Relaxed structures from a DFT study of S substituting for Si at the (101) twin boundary in MnP-type NiSi

They can include metastable forms and reference structures, such as a clean host or a free molecule. Learned potentials proposed many of the starting structures, and made any amorphous part.

A periodic cell (Ni112SSi111), relaxed in r2SCAN with the first 40 atoms held:
224
Lattice="6.6893 7.5588 0 -6.6893 7.5588 0 0 0 26.6576" pbc="T T T"
Si -4.18 5.128 0.208
Si 2.509 5.129 0.208
Si -0.836 4.463 0.3
Ni -2.244 6.385 0.345
Ni 0.572 6.385 0.345
Ni 4.445 6.385 0.345
Si -0.836 12.023 0.3
Ni 0.572 13.943 0.345
Ni -2.636 4.137 1.7
Ni 0.964 4.137 1.699
Ni -2.636 11.696 1.7
Ni 0.964 11.696 1.699
Si 0.841 1.821 1.822
Ni -4.182 7.773 1.778
Ni 2.507 7.773 1.778
Si -2.514 9.378 1.822
Si 0.841 9.38 1.822
Si 4.175 9.378 1.822
Ni -0.835 7.816 1.908
Ni 5.854 7.816 1.908
Ni -0.835 4.036 24.75
Ni -0.835 11.595 24.75
Si -2.514 5.599 24.836
Si 0.841 5.6 24.835
Si 4.175 5.599 24.836
Si 0.841 13.159 24.835
Ni 2.507 3.994 24.88
Ni 2.507 11.553 24.88
Ni -5.725 7.917 24.958
Ni -2.636 7.916 24.958
Ni 0.964 7.916 24.958
Ni 4.053 7.916 24.958
Ni -2.244 2.605 26.313
Ni 0.572 2.605 26.313
Ni -2.244 10.165 26.313
Ni 0.572 10.164 26.313
Si -0.836 8.243 26.357
Si 5.853 8.243 26.357
Si -4.18 8.908 26.449
Si 2.509 8.908 26.449
Si -2.507 6.303 2.584
Si 0.831 6.301 2.583
Si 4.182 6.302 2.583
Si 0.831 13.86 2.584
Si -0.837 4.367 3.19
Si -0.836 11.926 3.185
Si 2.508 4.4 3.316
Si 2.507 11.96 3.318
Si -4.185 8.861 3.823
Si 2.508 8.86 3.824
Si -0.839 1.301 3.885
Si -0.837 8.857 3.883
Ni -2.507 2.864 4.028
Ni 0.828 2.865 4.025
Ni -2.505 10.421 4.021
Ni 0.83 10.421 4.021
Ni -4.184 6.608 4.134
Ni -0.837 6.57 4.137
Ni 2.504 6.607 4.133
Ni -0.838 14.132 4.136
Ni -2.517 8.203 5.449
Ni -0.836 4.362 5.496
Ni 2.51 4.363 5.548
Ni -5.849 8.215 5.457
Ni 0.844 8.206 5.452
Ni 4.17 8.211 5.458
Ni -0.834 11.921 5.487
Ni 2.502 11.921 5.55
Si -2.509 5.938 5.676
Si 0.834 5.946 5.69
Si 4.178 5.945 5.672
Si 0.839 13.513 5.687
Si -2.512 2.855 6.298
Si 0.831 2.86 6.297
Si -2.506 10.404 6.283
Si 0.831 10.407 6.287
Si -4.182 8.487 7.019
Si -0.836 8.475 7.014
Si 2.498 8.483 7.029
Si 5.855 8.495 7.021
Si -0.841 5.386 7.624
Si -0.834 12.947 7.589
Si -4.209 5.387 7.678
Si 2.523 5.394 7.671
Ni -5.865 6.981 7.825
Ni -2.519 6.968 7.78
Ni 0.832 6.97 7.814
Ni 4.193 6.98 7.784
Ni -0.842 10.688 7.85
Ni -0.843 3.122 7.871
Ni 2.518 3.132 7.863
Ni 2.498 10.688 7.874
Ni -2.5 4.731 9.184
Ni 0.822 4.762 9.176
Ni -2.466 12.325 9.198
Ni 0.779 12.352 9.21
Ni -4.154 8.495 9.283
Ni -0.833 8.458 9.284
Ni 2.462 8.501 9.298
Ni 5.863 8.466 9.303
Si 0.844 2.482 9.443
Si 0.803 10.051 9.44
Si -2.488 10.043 9.457
Si 4.172 10.034 9.487
Si -2.508 6.931 10.012
Si 4.135 7.027 10
Si -5.795 7.046 10.112
Si 0.825 6.96 10.117
Si -4.176 5.048 10.727
Si -0.832 5.041 10.741
Si 2.491 5.05 10.723
S -0.852 12.603 10.843
Ni 0.831 3.531 11.423
Ni 0.812 11.112 11.424
Si -0.839 1.953 11.506
Ni -2.5 3.567 11.515
Si -4.169 9.544 11.502
Si -0.851 9.491 11.49
Si 2.496 9.555 11.522
Ni -2.508 11.131 11.487
Ni -4.053 7.222 11.629
Ni -0.953 7.199 11.627
Ni 2.602 7.22 11.615
Ni 5.752 7.192 11.598
Ni -0.603 4.953 12.985
Ni 2.292 4.974 12.977
Si 0.831 6.865 13.048
Ni 2.292 12.51 12.974
Ni -0.655 12.555 13
Si -2.503 6.277 13.133
Si -5.831 6.878 13.063
Si 4.139 6.439 13.176
Si -2.504 10.103 13.518
Si 4.186 10.103 13.53
Si 0.837 3.098 13.623
Si 0.84 10.653 13.628
Ni -0.616 1.166 13.677
Ni 2.297 8.735 13.679
Ni -4.408 8.759 13.671
Ni -0.599 8.752 13.669
Ni -0.945 3.443 15.039
Ni 2.628 3.447 15.034
Ni -0.953 11.013 15.029
Ni 2.619 11.002 15.038
Si -4.178 5.757 15.145
Ni -2.504 7.36 15.129
Si -0.837 5.754 15.154
Si 2.51 5.76 15.156
Ni -5.843 7.333 15.246
Ni 0.831 7.329 15.239
Ni 4.174 7.38 15.185
Si -0.843 13.334 15.168
Si -0.826 1.284 15.925
Si -4.175 8.842 15.916
Si -0.835 8.845 15.911
Si 2.498 8.845 15.928
Si 0.839 3.208 16.534
Si 0.833 10.771 16.534
Si -2.506 3.179 16.644
Si -2.506 10.739 16.646
Si -2.505 6.273 17.167
Si 0.835 6.277 17.214
Si 4.179 6.27 17.192
Si 0.841 13.835 17.219
Ni -0.829 4.712 17.363
Ni 2.501 4.71 17.364
Ni -0.827 12.271 17.363
Ni 2.507 12.271 17.36
Ni 0.843 1.002 17.473
Ni -2.502 8.529 17.466
Ni 4.183 8.533 17.476
Ni 0.828 8.562 17.473
Ni 0.835 3.208 18.838
Ni -4.172 6.922 18.79
Ni -0.842 6.918 18.795
Ni 2.506 6.922 18.793
Ni 5.852 6.917 18.797
Ni 0.833 10.768 18.839
Ni -2.508 3.207 18.874
Ni -2.508 10.77 18.876
Si -0.832 1.619 19.026
Si -4.18 9.187 19.013
Si -0.837 9.179 19.029
Si 2.503 9.187 19.013
Si -0.833 4.711 19.634
Si 2.504 4.718 19.631
Si -0.832 12.272 19.635
Si 2.509 12.276 19.628
Si -5.852 6.645 20.362
Si -2.505 6.638 20.367
Si 0.83 6.644 20.364
Si 4.183 6.642 20.364
Si 0.836 2.179 20.967
Si -2.506 9.732 20.98
Si 0.836 9.738 20.968
Si 4.183 9.729 20.98
Ni -4.179 8.149 21.117
Ni 2.507 8.149 21.117
Ni -2.513 4.435 21.205
Ni 0.841 4.439 21.202
Ni -0.835 8.15 21.159
Ni 5.856 8.149 21.158
Ni -2.514 11.997 21.204
Ni 0.844 11.999 21.201
Ni -0.836 2.796 22.521
Ni 2.507 2.832 22.526
Ni -0.836 10.356 22.52
Ni 2.507 10.391 22.526
Ni -5.858 6.647 22.632
Ni -2.505 6.647 22.633
Ni 0.83 6.647 22.634
Ni 4.185 6.646 22.632
Si -4.181 5.083 22.831
Si -0.837 5.083 22.776
Si 2.508 5.084 22.831
Si -0.836 12.642 22.775
Si -4.182 8.185 23.344
Si 2.508 8.184 23.344
Si -0.836 8.149 23.466
Si 5.853 8.148 23.465
Si 0.832 2.523 24.074
Si -2.506 10.083 24.074
Si 0.832 10.082 24.074
Si 4.184 10.083 24.074

A periodic cell (Ni112SSi111), relaxed in r2SCAN with the first 40 atoms held:
224
Lattice="6.6893 7.5588 0 -6.6893 7.5588 0 0 0 26.6576" pbc="T T T"
Si -4.18 5.128 0.208
Si 2.509 5.129 0.208
Si -0.836 4.463 0.3
Ni -2.244 6.385 0.345
Ni 0.572 6.385 0.345
Ni 4.445 6.385 0.345
Si -0.836 12.023 0.3
Ni 0.572 13.943 0.345
Ni -2.636 4.137 1.7
Ni 0.964 4.137 1.699
Ni -2.636 11.696 1.7
Ni 0.964 11.696 1.699
Si 0.841 1.821 1.822
Ni -4.182 7.773 1.778
Ni 2.507 7.773 1.778
Si -2.514 9.378 1.822
Si 0.841 9.38 1.822
Si 4.175 9.378 1.822
Ni -0.835 7.816 1.908
Ni 5.854 7.816 1.908
Ni -0.835 4.036 24.75
Ni -0.835 11.595 24.75
Si -2.514 5.599 24.836
Si 0.841 5.6 24.835
Si 4.175 5.599 24.836
Si 0.841 13.159 24.835
Ni 2.507 3.994 24.88
Ni 2.507 11.553 24.88
Ni -5.725 7.917 24.958
Ni -2.636 7.916 24.958
Ni 0.964 7.916 24.958
Ni 4.053 7.916 24.958
Ni -2.244 2.605 26.313
Ni 0.572 2.605 26.313
Ni -2.244 10.165 26.313
Ni 0.572 10.164 26.313
Si -0.836 8.243 26.357
Si 5.853 8.243 26.357
Si -4.18 8.908 26.449
Si 2.509 8.908 26.449
Si -2.506 6.303 2.584
Si 0.831 6.301 2.584
Si 4.183 6.303 2.584
Si 0.832 13.86 2.584
Si -0.835 4.366 3.197
Si -0.837 11.924 3.195
Si 2.508 4.403 3.308
Si 2.508 11.961 3.313
Si -4.183 8.857 3.826
Si 2.508 8.86 3.829
Si -0.839 1.301 3.881
Si -0.835 8.862 3.88
Ni -2.505 2.865 4.028
Ni 0.83 2.862 4.021
Ni -2.506 10.421 4.021
Ni 0.832 10.424 4.025
Ni -4.182 6.606 4.131
Ni -0.837 6.571 4.14
Ni 2.506 6.608 4.131
Ni -0.836 14.13 4.139
Ni -2.511 8.203 5.449
Ni -0.829 4.364 5.511
Ni 2.508 4.36 5.53
Ni -5.85 8.205 5.452
Ni 0.841 8.214 5.457
Ni 4.178 8.211 5.458
Ni -0.837 11.922 5.508
Ni 2.509 11.919 5.539
Si -2.506 5.938 5.678
Si 4.186 5.944 5.673
Si 0.832 5.953 5.688
Si 0.836 13.504 5.69
Si 0.834 2.847 6.286
Si -2.502 2.855 6.298
Si -2.509 10.403 6.283
Si 0.832 10.419 6.297
Si -4.183 8.48 7.018
Si -0.836 8.48 7.016
Si 2.505 8.501 7.025
Si 5.862 8.479 7.023
Si -4.18 5.394 7.638
Si 2.504 5.396 7.604
Si -0.811 5.381 7.667
Si -0.854 12.945 7.658
Ni -5.858 6.97 7.814
Ni -2.502 6.969 7.78
Ni 0.843 6.982 7.826
Ni 4.167 6.981 7.784
Ni -0.828 3.126 7.868
Ni 2.51 3.132 7.855
Ni -0.849 10.688 7.859
Ni 2.512 10.684 7.874
Ni -2.515 4.732 9.184
Ni 0.89 4.793 9.211
Ni 4.141 4.765 9.198
Ni 0.847 12.32 9.177
Ni -0.791 0.942 9.297
Ni -4.187 8.459 9.284
Ni -0.863 8.494 9.283
Ni 2.5 8.467 9.302
Si 0.866 2.492 9.441
Si 0.826 10.04 9.444
Si -2.53 10.042 9.456
Si 4.189 10.036 9.485
Si -2.51 6.932 10.013
Si 4.227 7.027 9.999
Si -5.846 6.961 10.118
Si 0.777 7.046 10.113
Si -4.186 5.041 10.741
Si -0.841 5.052 10.727
Si -0.819 12.61 10.723
S 2.526 5.042 10.845
Ni 0.855 3.553 11.425
Ni 0.837 11.09 11.423
Si -0.827 1.995 11.522
Ni -2.518 3.568 11.513
Si -4.171 9.492 11.489
Si -0.852 9.543 11.5
Si 2.509 9.514 11.505
Ni -2.512 11.131 11.485
Ni -4.068 7.199 11.626
Ni -0.964 7.223 11.629
Ni 2.611 7.193 11.599
Ni 5.755 7.22 11.616
Ni -0.623 4.953 12.975
Ni 2.325 4.998 13.002
Si -5.851 6.866 13.047
Ni -0.624 12.532 12.977
Ni 2.274 12.514 12.984
Si -2.518 6.283 13.133
Si 0.814 6.88 13.062
Si 4.219 6.441 13.179
Si -2.514 10.107 13.518
Si 4.175 10.107 13.529
Si 0.831 3.095 13.628
Si 0.835 10.657 13.623
Ni -0.626 1.177 13.679
Ni 2.289 8.726 13.677
Ni -4.418 8.754 13.668
Ni -0.61 8.76 13.671
Ni -0.948 3.444 15.037
Ni 2.624 3.453 15.032
Ni -0.956 11.006 15.033
Ni 2.617 11.002 15.04
Si -0.843 5.757 15.146
Ni -2.514 7.36 15.131
Si -4.183 5.755 15.154
Si 2.512 5.775 15.169
Ni -5.851 7.329 15.238
Ni 0.823 7.333 15.245
Ni 4.186 7.38 15.188
Si -0.841 13.318 15.157
Si -0.826 1.287 15.928
Si -4.183 8.844 15.911
Si -0.842 8.843 15.916
Si 2.498 8.842 15.925
Si 0.837 3.212 16.535
Si 0.831 10.766 16.534
Si -2.51 3.179 16.645
Si -2.51 10.739 16.646
Si -2.511 6.272 17.168
Si 0.829 6.276 17.218
Si 4.183 6.269 17.193
Si 0.836 13.836 17.214
Ni -0.834 4.711 17.361
Ni 2.499 4.712 17.363
Ni -0.828 12.267 17.364
Ni 2.501 12.271 17.363
Ni 0.842 1.003 17.473
Ni -2.512 8.529 17.466
Ni 4.181 8.533 17.477
Ni 0.827 8.56 17.473
Ni 0.833 3.209 18.839
Ni -4.178 6.92 18.791
Ni -0.847 6.918 18.795
Ni 2.507 6.92 18.793
Ni 5.853 6.918 18.797
Ni 0.831 10.766 18.839
Ni -2.511 3.207 18.875
Ni -2.511 10.769 18.877
Si -0.834 1.619 19.027
Si -4.183 9.186 19.016
Si -0.841 9.178 19.027
Si 2.501 9.185 19.014
Si -0.837 4.711 19.633
Si 2.503 4.718 19.631
Si -0.833 12.27 19.636
Si 2.505 12.276 19.629
Si -5.855 6.643 20.364
Si -2.508 6.637 20.367
Si 0.828 6.645 20.362
Si 4.183 6.641 20.364
Si 0.835 2.179 20.968
Si -2.508 9.731 20.98
Si 0.835 9.737 20.968
Si 4.181 9.729 20.98
Ni -4.182 8.148 21.118
Ni 2.507 8.148 21.117
Ni -2.516 4.435 21.205
Ni 0.839 4.44 21.201
Ni -0.837 8.15 21.159
Ni 5.855 8.15 21.159
Ni -2.515 11.997 21.204
Ni 0.842 11.997 21.203
Ni -0.837 2.796 22.52
Ni 2.506 2.832 22.526
Ni -0.837 10.355 22.52
Ni 2.506 10.39 22.527
Ni -5.859 6.647 22.634
Ni -2.506 6.646 22.633
Ni 0.829 6.647 22.633
Ni 4.184 6.646 22.632
Si -4.182 5.083 22.831
Si -0.838 5.083 22.775
Si 2.506 5.084 22.831
Si -0.837 12.642 22.775
Si -4.182 8.184 23.345
Si 2.507 8.183 23.344
Si -0.837 8.148 23.466
Si 5.853 8.148 23.466
Si 0.831 2.523 24.074
Si -2.506 10.084 24.074
Si 0.832 10.082 24.074
Si 4.183 10.083 24.074

A periodic cell (Ni112SSi111), relaxed in r2SCAN with the first 40 atoms held:
224
Lattice="6.6893 7.5588 0 -6.6893 7.5588 0 0 0 26.6576" pbc="T T T"
Si -4.18 5.128 0.208
Si 2.509 5.129 0.208
Si -0.836 4.463 0.3
Ni -2.244 6.385 0.345
Ni 0.572 6.385 0.345
Ni 4.445 6.385 0.345
Si -0.836 12.023 0.3
Ni 0.572 13.943 0.345
Ni -2.636 4.137 1.7
Ni 0.964 4.137 1.699
Ni -2.636 11.696 1.7
Ni 0.964 11.696 1.699
Si 0.841 1.821 1.822
Ni -4.182 7.773 1.778
Ni 2.507 7.773 1.778
Si -2.514 9.378 1.822
Si 0.841 9.38 1.822
Si 4.175 9.378 1.822
Ni -0.835 7.816 1.908
Ni 5.854 7.816 1.908
Ni -0.835 4.036 24.75
Ni -0.835 11.595 24.75
Si -2.514 5.599 24.836
Si 0.841 5.6 24.835
Si 4.175 5.599 24.836
Si 0.841 13.159 24.835
Ni 2.507 3.994 24.88
Ni 2.507 11.553 24.88
Ni -5.725 7.917 24.958
Ni -2.636 7.916 24.958
Ni 0.964 7.916 24.958
Ni 4.053 7.916 24.958
Ni -2.244 2.605 26.313
Ni 0.572 2.605 26.313
Ni -2.244 10.165 26.313
Ni 0.572 10.164 26.313
Si -0.836 8.243 26.357
Si 5.853 8.243 26.357
Si -4.18 8.908 26.449
Si 2.509 8.908 26.449
Si -2.505 6.303 2.584
Si 0.833 6.302 2.583
Si 4.184 6.302 2.583
Si 0.833 13.86 2.583
Si -0.835 4.367 3.19
Si -0.836 11.924 3.192
Si 2.509 4.401 3.312
Si 2.508 11.96 3.313
Si -4.179 8.857 3.828
Si 2.508 8.858 3.826
Si -0.835 1.299 3.881
Si -0.834 8.859 3.883
Ni -2.503 2.862 4.021
Ni 0.831 2.862 4.019
Ni -2.503 10.42 4.026
Ni 0.831 10.421 4.025
Ni -4.181 6.605 4.133
Ni -0.833 6.572 4.138
Ni 2.508 6.606 4.131
Ni -0.835 14.128 4.136
Ni 4.18 8.204 5.449
Ni -0.83 4.363 5.497
Ni 2.506 4.358 5.536
Ni -5.848 8.206 5.451
Ni -2.509 8.206 5.456
Ni 0.847 8.209 5.458
Ni -0.831 11.913 5.5
Ni 2.516 11.919 5.537
Si -2.502 5.94 5.676
Si 0.839 5.948 5.688
Si 4.184 5.936 5.674
Si 0.838 13.502 5.688
Si -2.488 2.846 6.282
Si 0.822 2.847 6.282
Si -2.512 10.407 6.295
Si 0.845 10.412 6.297
Si -4.186 8.48 7.022
Si -0.828 8.47 7.022
Si 2.515 8.483 7.025
Si 5.859 8.472 7.026
Si -4.183 5.392 7.644
Si -0.83 5.383 7.642
Si 2.516 5.39 7.641
Si -0.831 12.942 7.622
Ni -5.853 6.969 7.82
Ni -2.51 6.968 7.784
Ni 0.847 6.968 7.82
Ni 4.185 6.971 7.783
Ni -0.833 3.121 7.869
Ni 2.483 3.129 7.854
Ni -0.836 10.678 7.867
Ni 2.544 10.691 7.855
Ni -2.514 4.73 9.197
Ni 0.859 4.76 9.194
Ni -2.49 12.285 9.191
Ni 0.825 12.311 9.192
Ni -4.178 8.46 9.296
Ni -0.817 8.482 9.274
Ni 2.507 8.468 9.3
Ni 5.864 8.469 9.296
Si -2.546 10.033 9.386
Si 0.88 10.048 9.366
Si 0.841 2.473 9.46
Si 4.191 10.032 9.494
Si -2.516 6.911 10.013
Si 4.183 6.939 10.014
Si 0.862 6.938 10.115
Si -5.854 6.969 10.123
Si -0.824 5.055 10.738
Si -4.214 4.992 10.755
Si 2.55 4.989 10.767
Si -0.826 12.635 10.751
Ni 0.82 3.54 11.428
Ni 0.783 11.022 11.433
Si -0.836 1.957 11.508
Ni -2.484 3.576 11.526
Si -4.18 9.528 11.503
S -0.847 9.451 11.521
Si 2.537 9.526 11.499
Ni -2.441 11.062 11.478
Ni -4.081 7.194 11.619
Ni -0.933 7.224 11.611
Ni 2.632 7.192 11.629
Ni 5.739 7.216 11.628
Ni 2.321 4.938 12.998
Ni -0.617 4.957 12.988
Si -5.853 6.874 13.048
Ni -0.617 12.533 12.997
Ni 2.264 12.505 12.984
Si -2.522 6.278 13.121
Si 0.86 6.828 13.061
Si 4.19 6.351 13.157
Si 4.179 10.065 13.529
Si 0.827 3.084 13.617
Si -2.573 10.223 13.589
Ni -0.613 1.173 13.684
Ni -4.393 8.75 13.676
Ni -0.6 8.802 13.661
Ni 2.254 8.757 13.666
Si 0.855 10.712 13.695
Ni -0.958 3.435 15.037
Ni 2.652 11.007 15.048
Ni 2.564 3.466 15.078
Ni -2.509 7.363 15.122
Ni -0.951 11.028 15.05
Si -0.852 5.75 15.153
Si -4.173 5.756 15.159
Si 2.494 5.777 15.16
Ni -5.837 7.328 15.241
Ni 0.808 7.342 15.23
Ni 4.167 7.377 15.155
Si -0.841 13.339 15.164
Si -0.831 1.269 15.926
Si -4.185 8.848 15.923
Si 2.495 8.841 15.918
Si -0.848 8.858 15.902
Si 0.839 10.779 16.535
Si 0.805 3.203 16.557
Si -2.521 10.749 16.647
Si -2.498 3.171 16.66
Si -2.507 6.282 17.17
Si 0.818 6.288 17.213
Si 4.171 6.271 17.177
Si 0.838 13.832 17.217
Ni -0.837 4.714 17.373
Ni 2.483 4.723 17.366
Ni -0.837 12.278 17.367
Ni 2.51 12.273 17.365
Ni 0.835 0.997 17.48
Ni -2.509 8.535 17.465
Ni 4.176 8.527 17.474
Ni 0.821 8.568 17.464
Ni 0.825 3.209 18.85
Ni -4.178 6.923 18.792
Ni -0.848 6.923 18.798
Ni 2.501 6.923 18.79
Ni 5.845 6.916 18.797
Ni 0.831 10.77 18.837
Ni -2.512 3.207 18.884
Ni -2.516 10.772 18.877
Si -0.841 1.615 19.032
Si -4.186 9.188 19.015
Si -0.841 9.185 19.026
Si 2.498 9.186 19.013
Si -0.839 4.716 19.641
Si 2.499 4.721 19.632
Si -0.837 12.272 19.637
Si 2.504 12.279 19.631
Si -5.858 6.645 20.364
Si -2.511 6.64 20.369
Si 0.827 6.645 20.365
Si 4.177 6.641 20.365
Si 0.832 2.178 20.974
Si -2.511 9.733 20.981
Si 0.834 9.74 20.967
Si 4.179 9.729 20.984
Ni -4.183 8.15 21.119
Ni 2.503 8.148 21.118
Ni -2.519 4.437 21.209
Ni 0.838 4.44 21.205
Ni 5.852 8.147 21.162
Ni -0.837 8.152 21.157
Ni -2.518 11.997 21.205
Ni 0.84 12 21.202
Ni -0.839 2.797 22.522
Ni 2.505 2.833 22.528
Ni -0.837 10.356 22.52
Ni 2.504 10.391 22.528
Ni -5.861 6.648 22.634
Ni -2.507 6.647 22.634
Ni 0.828 6.648 22.634
Ni 4.182 6.647 22.633
Si -4.185 5.084 22.833
Si -0.839 5.084 22.777
Si 2.506 5.084 22.832
Si -0.839 12.643 22.775
Si -4.183 8.185 23.345
Si 2.506 8.184 23.344
Si -0.837 8.149 23.465
Si 5.852 8.148 23.467
Si 0.831 2.523 24.074
Si -2.506 10.083 24.074
Si 0.831 10.082 24.074
Si 4.182 10.084 24.075

A periodic cell (Ni112SSi111), relaxed in r2SCAN with the first 40 atoms held:
224
Lattice="6.6893 7.5588 0 -6.6893 7.5588 0 0 0 26.6576" pbc="T T T"
Si -4.18 5.128 0.208
Si 2.509 5.129 0.208
Si -0.836 4.463 0.3
Ni -2.244 6.385 0.345
Ni 0.572 6.385 0.345
Ni 4.445 6.385 0.345
Si -0.836 12.023 0.3
Ni 0.572 13.943 0.345
Ni -2.636 4.137 1.7
Ni 0.964 4.137 1.699
Ni -2.636 11.696 1.7
Ni 0.964 11.696 1.699
Si 0.841 1.821 1.822
Ni -4.182 7.773 1.778
Ni 2.507 7.773 1.778
Si -2.514 9.378 1.822
Si 0.841 9.38 1.822
Si 4.175 9.378 1.822
Ni -0.835 7.816 1.908
Ni 5.854 7.816 1.908
Ni -0.835 4.036 24.75
Ni -0.835 11.595 24.75
Si -2.514 5.599 24.836
Si 0.841 5.6 24.835
Si 4.175 5.599 24.836
Si 0.841 13.159 24.835
Ni 2.507 3.994 24.88
Ni 2.507 11.553 24.88
Ni -5.725 7.917 24.958
Ni -2.636 7.916 24.958
Ni 0.964 7.916 24.958
Ni 4.053 7.916 24.958
Ni -2.244 2.605 26.313
Ni 0.572 2.605 26.313
Ni -2.244 10.165 26.313
Ni 0.572 10.164 26.313
Si -0.836 8.243 26.357
Si 5.853 8.243 26.357
Si -4.18 8.908 26.449
Si 2.509 8.908 26.449
Si -2.508 6.303 2.584
Si 0.83 6.301 2.583
Si 4.182 6.302 2.583
Si 0.83 13.86 2.584
Si -0.838 4.365 3.19
Si -0.838 11.924 3.189
Si 2.507 4.401 3.314
Si 2.507 11.963 3.312
Si -4.184 8.859 3.827
Si 2.506 8.857 3.823
Si -0.838 1.299 3.884
Si -0.84 8.857 3.884
Ni -2.508 2.862 4.021
Ni 0.828 2.862 4.025
Ni -2.508 10.42 4.026
Ni 0.83 10.421 4.018
Ni -4.185 6.608 4.132
Ni -0.839 6.569 4.138
Ni 2.504 6.605 4.13
Ni -0.839 14.129 4.136
Ni 4.169 8.204 5.449
Ni -0.842 4.36 5.495
Ni 2.505 4.352 5.541
Ni -5.852 8.209 5.458
Ni -2.518 8.206 5.456
Ni 0.842 8.206 5.451
Ni -0.832 11.919 5.494
Ni 2.504 11.921 5.54
Si -2.512 5.941 5.676
Si 0.833 5.943 5.687
Si 4.179 5.936 5.673
Si 0.833 13.507 5.687
Si 0.82 2.854 6.297
Si -2.502 10.408 6.294
Si 0.843 10.407 6.281
Si 4.163 10.403 6.282
Si -4.189 8.475 7.027
Si -0.832 8.475 7.017
Si 2.501 8.477 7.03
Si 5.846 8.477 7.02
Si -0.837 5.384 7.628
Si 2.501 5.392 7.635
Si -0.846 12.942 7.626
Si -4.19 5.391 7.656
Ni -0.874 3.128 7.85
Ni -5.87 6.968 7.819
Ni -2.508 6.968 7.784
Ni 0.828 6.969 7.819
Ni 4.176 6.971 7.783
Ni -0.814 10.685 7.848
Ni 2.506 3.122 7.871
Ni 2.502 10.684 7.873
Ni -2.499 4.73 9.197
Ni 4.166 4.726 9.191
Ni 0.845 4.752 9.191
Ni 0.811 12.318 9.193
Ni -4.199 8.482 9.274
Ni -0.839 8.46 9.296
Ni 2.497 8.47 9.296
Ni 5.854 8.468 9.3
Si 0.789 2.489 9.364
Si -2.471 10.033 9.385
Si 0.829 10.032 9.459
Si 4.17 10.032 9.493
Si -2.5 6.911 10.013
Si 4.179 6.938 10.014
Si -5.882 6.937 10.114
Si 0.834 6.969 10.123
Si -4.193 5.054 10.736
Si -0.802 4.992 10.756
Si 2.498 5.075 10.75
Si -0.877 12.548 10.767
Ni 0.887 3.461 11.433
Ni 0.85 11.098 11.427
Si -0.868 1.966 11.499
Ni -2.535 3.576 11.526
S -4.173 9.451 11.518
Si -0.841 9.527 11.503
Si 2.506 9.515 11.508
Ni -2.578 11.062 11.477
Ni -4.086 7.223 11.608
Ni -0.936 7.195 11.62
Ni 2.622 7.215 11.626
Ni 5.73 7.192 11.63
Ni -0.594 4.945 12.984
Ni 2.289 4.974 12.996
Si 0.836 6.873 13.049
Ni -0.65 12.495 12.998
Ni 2.287 12.516 12.988
Si -2.498 6.28 13.122
Si -5.877 6.827 13.062
Si 4.17 6.353 13.158
Si 4.184 10.065 13.528
Si -2.444 10.226 13.59
Si 0.847 10.64 13.616
Ni -0.58 1.2 13.666
Si 0.819 3.154 13.696
Ni -0.625 8.749 13.677
Ni 2.288 8.731 13.684
Ni -4.416 8.803 13.66
Ni -0.981 3.448 15.047
Ni 2.632 10.994 15.038
Ni 2.623 3.47 15.052
Ni -2.509 7.363 15.122
Ni -0.89 11.025 15.077
Si -4.167 5.75 15.153
Si -0.847 5.756 15.16
Si 2.511 5.781 15.164
Ni -5.827 7.343 15.23
Ni 0.818 7.328 15.242
Ni 4.195 7.377 15.155
Si -0.823 13.335 15.161
Si -0.822 1.283 15.918
Si -0.831 8.849 15.922
Si 2.504 8.826 15.926
Si -4.168 8.858 15.901
Si 0.832 3.221 16.536
Si -2.493 10.749 16.646
Si 0.868 10.761 16.557
Si -2.516 3.17 16.66
Si -2.509 6.282 17.169
Si 0.834 6.273 17.218
Si 4.192 6.272 17.177
Si 0.854 13.847 17.213
Ni -0.838 4.713 17.365
Ni 2.511 4.72 17.367
Ni -0.809 12.281 17.366
Ni 2.511 12.273 17.372
Ni 0.85 1.01 17.464
Ni -2.505 8.535 17.465
Ni 4.19 8.527 17.475
Ni 0.836 8.555 17.48
Ni 0.836 3.211 18.838
Ni -4.171 6.927 18.794
Ni -0.841 6.919 18.796
Ni 2.516 6.919 18.793
Ni 5.859 6.919 18.794
Ni 0.842 10.767 18.85
Ni -2.506 3.207 18.885
Ni -2.501 10.772 18.877
Si -0.828 1.619 19.026
Si -4.178 9.193 19.013
Si -0.833 9.18 19.029
Si 2.511 9.182 19.018
Si -4.178 4.722 19.636
Si -0.832 4.714 19.636
Si 2.51 4.719 19.632
Si -0.827 12.274 19.637
Si -5.851 6.646 20.365
Si -2.502 6.64 20.369
Si 0.834 6.645 20.363
Si 4.19 6.641 20.366
Si 0.837 2.181 20.967
Si -2.502 9.733 20.981
Si 0.84 9.737 20.973
Si 4.186 9.729 20.984
Ni 2.512 8.146 21.12
Ni -4.177 8.152 21.116
Ni -2.51 4.437 21.209
Ni 0.844 4.441 21.202
Ni 5.86 8.15 21.16
Ni -0.832 8.15 21.16
Ni -2.51 11.998 21.205
Ni 0.846 11.999 21.205
Ni -0.834 2.797 22.522
Ni 2.508 2.833 22.526
Ni -0.834 10.356 22.522
Ni 2.509 10.391 22.529
Ni -5.857 6.648 22.634
Ni -2.503 6.648 22.635
Ni 0.832 6.647 22.634
Ni 4.187 6.647 22.634
Si -4.18 5.084 22.833
Si -0.834 5.084 22.777
Si 2.51 5.085 22.831
Si -0.835 12.643 22.777
Si -4.181 8.185 23.344
Si 2.509 8.184 23.345
Si -0.835 8.149 23.467
Si 5.854 8.149 23.466
Si 0.833 2.524 24.074
Si -2.505 10.083 24.074
Si 0.833 10.082 24.075
Si 4.185 10.083 24.075
